Relaxed surfaces of Ca5Rh2 (C2/c)

Miller indices refer to the conventional cell with roughly a = 16.1 Å, b = 6.5 Å, c = 7.6 Å, beta = 97.5°. A slab's termination, or an adsorbate's site, needn't be the most stable one. Unless it was free, the lattice is the bulk crystal's, which may come from another functional.

A (100) slab (20 Ca and 8 Rh atoms), relaxed in r2SCAN:
28
Lattice="6.4867 0 0 0 7.5854 0 0 0 29.8976" pbc="T T F"
Ca 6.009 3.464 7.57
Ca 0.478 7.257 7.57
Rh 5.269 1.369 9.29
Ca 2.587 2.559 9.304
Rh 1.218 5.162 9.29
Ca 3.9 6.352 9.304
Ca 6.014 3.626 10.994
Ca 0.473 7.419 10.994
Ca 3.929 0.885 12.304
Ca 2.558 4.678 12.304
Rh 1.383 2.127 12.775
Rh 5.103 5.92 12.775
Ca 5.996 3.748 14.441
Ca 0.491 7.54 14.441
Ca 2.753 2.449 15.457
Ca 3.734 6.241 15.457
Rh 1.86 0.277 17.122
Rh 4.627 4.069 17.122
Ca 5.801 1.518 17.593
Ca 0.686 5.311 17.593
Ca 2.77 2.57 18.903
Ca 3.716 6.362 18.903
Rh 4.461 1.034 20.608
Ca 5.83 3.637 20.594
Rh 2.026 4.827 20.608
Ca 0.657 7.429 20.594
Ca 2.765 2.732 22.327
Ca 3.721 6.525 22.327

A (111) slab (30 Ca and 12 Rh atoms), relaxed in r2SCAN:
42
Lattice="8.6782 0 0 -1.5185 9.8646 0 0 0 27.8241" pbc="T T F"
Ca -0.001 3.08 7.601
Ca 3.602 5.416 7.559
Ca 4.221 9.002 7.972
Ca 3.485 1.726 8.787
Rh 6.884 1.663 9.125
Ca -1.2 9.455 9.077
Ca 0.264 6.374 9.225
Rh 5.832 7.027 9.328
Rh 2.188 4.142 9.489
Rh 1.834 8.877 9.609
Ca 5.823 4.238 9.946
Ca 3.372 6.598 10.815
Ca 0.214 2.637 11.031
Ca 5.774 0.229 11.214
Ca 6.599 7.058 12.152
Ca 0.907 9.39 12.191
Ca 3.344 3.043 12.358
Ca 1 5.491 13.358
Rh 4.482 5.54 13.411
Ca 6.519 3.362 13.688
Rh 4.978 0.938 13.914
Rh 0.869 2.687 13.91
Ca 8.006 0.262 14.136
Rh -0.154 7.95 14.413
Ca 3.328 7.999 14.466
Ca 2.503 0.581 15.466
Ca 3.422 4.1 15.633
Ca 6.408 6.431 15.672
Ca 0.073 3.395 16.61
Ca 5.633 0.988 16.793
Ca 0.957 6.892 17.009
Ca 7.184 9.251 17.878
Rh 2.495 4.613 18.215
Rh 2.141 9.347 18.335
Rh 7.174 6.462 18.496
Ca 4.065 7.115 18.599
Rh 7.642 1.962 18.699
Ca 5.529 4.034 18.747
Ca 2.362 1.898 19.037
Ca 0.108 4.487 19.852
Ca 5.848 0.545 20.223
Ca 0.727 8.073 20.265

A (311) slab (30 Ca and 12 Rh atoms), relaxed in r2SCAN with the first 18 atoms held:
42
Lattice="9.9808 0 0 -4.4447 11.3498 0 0 0 25.9336" pbc="T T F"
Ca 7.624 0.867 10.851
Ca 2.24 5.162 10.977
Ca 1.923 8.695 11.489
Ca 0.984 1.64 11.615
Ca -1.159 6.309 11.846
Ca 6.051 4.182 11.947
Rh -1.229 3.368 12.258
Rh 3.447 3.107 12.517
Ca 4.558 0.462 12.781
Ca 5.371 9.89 13.153
Rh 6.481 7.245 13.417
Rh 1.177 6.984 13.675
Ca 3.877 6.171 13.987
Ca 1.107 4.044 14.087
Ca -1.037 8.712 14.318
Ca 8.005 1.657 14.444
Ca 7.688 5.191 14.956
Ca 2.304 9.485 15.083
Ca -3.409 9.138 7.86
Ca 5.027 5.737 8.029
Ca 3.069 9.883 8.422
Ca 0.223 7.592 8.453
Rh -2.413 6.865 9.227
Rh 2.953 7.23 9.203
Ca -1.469 4.146 9.259
Ca 4.16 1.846 9.58
Rh 0.755 10.734 10.098
Rh 5.374 10.426 10.254
Ca -1.849 9.637 10.712
Ca 5.301 7.596 10.775
Ca 1.796 0.715 15.222
Ca 4.628 2.757 15.159
Rh 0.109 11.276 15.679
Rh 4.728 10.969 15.836
Ca 5.769 8.507 16.353
Rh 6.975 3.123 16.73
Rh 2.361 3.488 16.706
Ca 1.417 6.207 16.675
Ca 6.859 0.47 17.512
Ca -0.276 2.761 17.481
Ca 4.902 4.616 17.904
Ca 3.357 1.215 18.074

A (001) slab (40 Ca and 16 Rh atoms), relaxed in r2SCAN with the first 24 atoms held:
56
Lattice="8.6782 0 0 3.8295 12.0333 0 0 0 29.5092" pbc="T T F"
Ca 3.577 5.511 11.827
Ca 9.831 11.528 11.827
Ca 6.697 3.469 12.522
Rh 9.26 5.74 12.524
Ca 4.272 9.486 12.522
Rh 6.836 11.757 12.524
Rh 7.484 1.006 13.78
Ca 1.369 3.278 13.781
Rh 5.059 7.023 13.78
Ca 7.623 9.294 13.781
Ca 4.489 1.236 14.477
Ca 10.743 7.252 14.477
Ca 1.31 0.016 15.032
Ca 7.564 6.033 15.032
Ca 4.427 4.707 15.588
Ca 10.681 10.724 15.588
Ca 7.684 2.326 16.284
Rh 2.428 2.466 16.285
Ca 5.26 8.342 16.284
Rh 8.682 8.483 16.285
Rh 6.544 4.646 17.541
Ca 9.966 4.786 17.542
Rh 4.119 10.662 17.541
Ca 7.541 10.803 17.542
Ca 7.042 5.756 7.722
Ca 4.631 11.778 7.721
Ca 3.402 3.982 7.933
Ca 9.654 10.013 7.94
Ca 6.921 2.038 8.77
Ca 4.495 8.059 8.768
Rh 1.272 2.12 8.982
Rh 7.526 8.138 8.976
Rh 5.529 4.325 9.805
Rh 11.786 10.347 9.804
Ca 9.162 4.418 10.153
Ca 6.738 10.432 10.155
Ca 3.633 2.005 10.674
Ca 9.884 8.024 10.671
Ca 0.486 0.7 11.321
Ca 6.737 6.716 11.317
Ca 4.623 2.358 18.16
Ca 10.893 8.435 18.32
Ca 1.366 1.147 18.565
Ca 7.666 7.086 18.558
Ca 10.693 11.981 19.209
Ca 4.572 5.712 19.345
Rh 7.551 3.193 19.406
Rh 4.083 0.158 19.96
Rh 10.225 6.312 20.141
Ca 5.17 10.04 20.108
Rh 6.038 7.64 20.848
Ca 1.694 3.591 20.932
Ca 8.497 9.336 21.189
Ca 5.669 2.198 21.403
Ca 7.617 5.514 21.469
Ca 3.304 7.252 22.028
